Relaxed structures: Sn3O4

In Sn3O4, one Sn atom in 12 (6-fold site) was replaced by Li, Pd or W. All runs used one cell of 28 atoms, in which the atoms and the lattice relaxed.

Li substituting for Sn (6-fold site) in Sn3O4 (P21/c), 1 in 12, relaxed in rVV10:
28
Lattice="-0.7508 5.1096 5.7562 0.0512 -5.0625 5.7661 7.8965 -0.667 0.1463" pbc="T T T"
Li 0 0 0
Sn 5.306 -0.785 2.191
O 1.621 -1.257 2.591
Sn 0.026 -2.531 2.883
Sn -0.375 2.555 2.878
O 5.714 0.884 3.255
Sn 2.343 0.279 3.837
O 1.166 -3.582 4.332
O 0.491 1.198 4.261
O 6.774 -2.119 4.51
O 6.731 3.009 4.565
Sn 5.194 -3.572 4.87
Sn 5.093 2.087 5.358
O 1.565 -0.809 5.556
O 1.458 4.457 5.582
Sn -0.35 0.024 5.761
O 5.739 -5.077 6.087
O 5.632 0.189 6.113
Sn 2.104 -2.707 6.31
Sn 2.003 2.952 6.799
O 0.466 -3.629 7.104
O 0.423 1.499 7.159
O 6.031 2.962 7.337
O 6.706 -1.818 7.408
Sn 4.854 -0.899 7.831
O 1.483 -1.504 8.413
O 5.576 0.637 9.078
Sn 1.891 0.165 9.477

Pd substituting for Sn (6-fold site) in Sn3O4 (P21/c), 1 in 12, relaxed in rVV10:
28
Lattice="-0.5065 4.9328 5.7914 -0.543 -4.9591 5.8106 8.2867 0.0308 -0.0716" pbc="T T T"
Pd 0 0 0
O 7.366 -0.955 1.484
Sn 5.481 0.027 1.658
O 6.091 1.68 2.834
Sn -0.271 -2.48 2.905
Sn -0.253 2.466 2.896
O 1.676 -1.655 2.956
Sn 2.328 0.003 4.088
O 0.428 0.99 4.226
O 7.058 -1.424 4.384
O 7.101 3.537 4.419
Sn 5.195 -2.46 4.573
Sn 5.209 2.571 4.598
O 5.869 -4.075 5.72
O 5.838 0.894 5.716
O 1.4 -0.89 5.814
Sn -0.525 -0.013 5.801
O 1.368 4.079 5.811
Sn 2.028 -2.566 6.932
Sn 2.042 2.464 6.957
O 0.136 -3.533 7.112
O 0.18 1.428 7.146
O 6.809 -0.985 7.305
Sn 4.909 0.002 7.442
O 5.561 1.66 8.575
O 1.146 -1.676 8.696
Sn 1.756 -0.022 9.872
O -0.129 0.959 10.046

Pd substituting for Sn (6-fold site) in Sn3O4 (P21/c), 1 in 12, relaxed in r2SCAN+rVV10:
28
Lattice="-0.4852 4.8083 5.6749 -0.5201 -4.8337 5.6935 8.1493 0.0293 -0.051" pbc="T T T"
Pd 0 0 0
O 7.249 -0.921 1.481
Sn 5.386 0.022 1.613
Sn -0.26 -2.417 2.847
O 6.016 1.601 2.8
Sn -0.243 2.404 2.837
O 1.637 -1.58 2.889
Sn 2.308 0.003 4.036
O 0.435 0.958 4.135
O 6.946 -1.394 4.32
O 6.99 3.435 4.356
Sn 5.109 -2.396 4.47
Sn 5.121 2.502 4.49
O 5.805 -3.94 5.631
O 5.774 0.905 5.627
O 1.37 -0.902 5.69
Sn -0.503 -0.013 5.684
O 1.339 3.944 5.686
Sn 2.023 -2.498 6.827
Sn 2.035 2.4 6.847
O 0.154 -3.432 6.961
O 0.198 1.398 6.997
O 6.709 -0.954 7.182
Sn 4.836 0.001 7.281
O 5.507 1.584 8.428
O 1.128 -1.597 8.517
Sn 1.758 -0.018 9.705
O -0.105 0.925 9.836

W substituting for Sn (6-fold site) in Sn3O4 (P21/c), 1 in 12, spin-polarized, relaxed in rVV10:
28
Lattice="-0.5667 4.8967 5.807 -0.5955 -4.935 5.8366 8.3299 0.0247 -0.1493" pbc="T T T"
W 0 0 0
O 7.434 -0.925 1.395
Sn 5.454 -0.013 1.555
O 6.107 1.627 2.736
Sn -0.298 -2.468 2.918
Sn -0.283 2.448 2.904
O 1.643 -1.623 2.982
Sn 2.323 -0.019 4.186
O 7.041 -1.429 4.315
O 0.407 0.972 4.25
Sn 5.129 2.507 4.439
O 7.101 3.537 4.428
Sn 5.156 -2.448 4.459
O 5.84 0.932 5.634
O 5.901 -4.047 5.668
Sn -0.581 -0.019 5.822
O 1.267 4.033 5.827
O 1.328 -0.946 5.86
Sn 2.012 2.434 7.036
O 0.067 -3.551 7.066
Sn 2.039 -2.521 7.055
O 6.761 -0.985 7.244
O 0.127 1.416 7.179
Sn 4.845 0.005 7.308
O 5.525 1.609 8.512
O 1.061 -1.641 8.758
Sn 1.714 0 9.939
O -0.266 0.911 10.099

W substituting for Sn (6-fold site) in Sn3O4 (P21/c), 1 in 12, spin-polarized, relaxed in r2SCAN+rVV10 (doubtful):
28
Lattice="-0.5375 4.798 5.6813 -0.5514 -4.8157 5.6949 8.1811 0.0117 -0.1083" pbc="T T T"
W 0 0 0
O 7.27 -0.924 1.423
Sn 5.353 -0.011 1.531
O 6.039 1.551 2.715
Sn -0.276 -2.408 2.847
Sn -0.269 2.399 2.841
O 1.607 -1.542 2.893
Sn 2.3 -0.004 4.089
O 0.41 0.95 4.132
O 6.947 -1.429 4.28
O 6.994 3.414 4.337
Sn 5.075 -2.402 4.37
Sn 5.067 2.444 4.357
O 5.77 0.912 5.549
O 5.775 -3.954 5.557
O 1.323 -0.918 5.719
Sn -0.544 -0.009 5.688
O 1.318 3.948 5.71
O 0.098 -3.42 6.931
Sn 2.026 -2.45 6.911
Sn 2.017 2.396 6.898
O 0.145 1.423 6.988
O 6.682 -0.956 7.136
Sn 4.792 -0.002 7.179
O 5.485 1.536 8.375
O 1.053 -1.557 8.553
Sn 1.739 0.005 9.737
O -0.178 0.918 9.844
